Relaxed crystal structures

Rb2AsS3 (C2/m), relaxed in r2SCAN+rVV10:
{"group": "C2/m", "cell": {"a": 7.908, "b": 12.419, "c": 8.553, "beta": 107.21}, "sites": [["Rb", "4g", 0, 0.1542, 0], ["Rb", "4h", 0, 0.3004, 0.5], ["As", "4i", 0.4432, 0, 0.8445], ["S", "4i", 0.3262, 0, 0.2408], ["S", "8j", 0.2135, 0.3563, 0.2236]]}

RbNaZrS3 (C2/c), relaxed in r2SCAN+rVV10:
{"group": "C2/c", "cell": {"a": 7.032, "b": 13.678, "c": 6.835, "beta": 101.37}, "sites": [["Rb", "4e", 0, 0.2437, 0.25], ["Na", "4e", 0, 0.9249, 0.25], ["Zr", "4e", 0, 0.5544, 0.25], ["S", "4e", 0, 0.727, 0.25], ["S", "8f", 0.2329, 0.4599, 0.5011]]}

Na2BaS2 (P-3m1), relaxed in r2SCAN+rVV10:
{"group": "P-3m1", "cell": {"a": 4.553, "c": 7.428}, "sites": [["Na", "2d", "1/3", "2/3", 0.3759], ["Ba", "1a", 0, 0, 0], ["S", "2d", "1/3", "2/3", 0.7551]]}
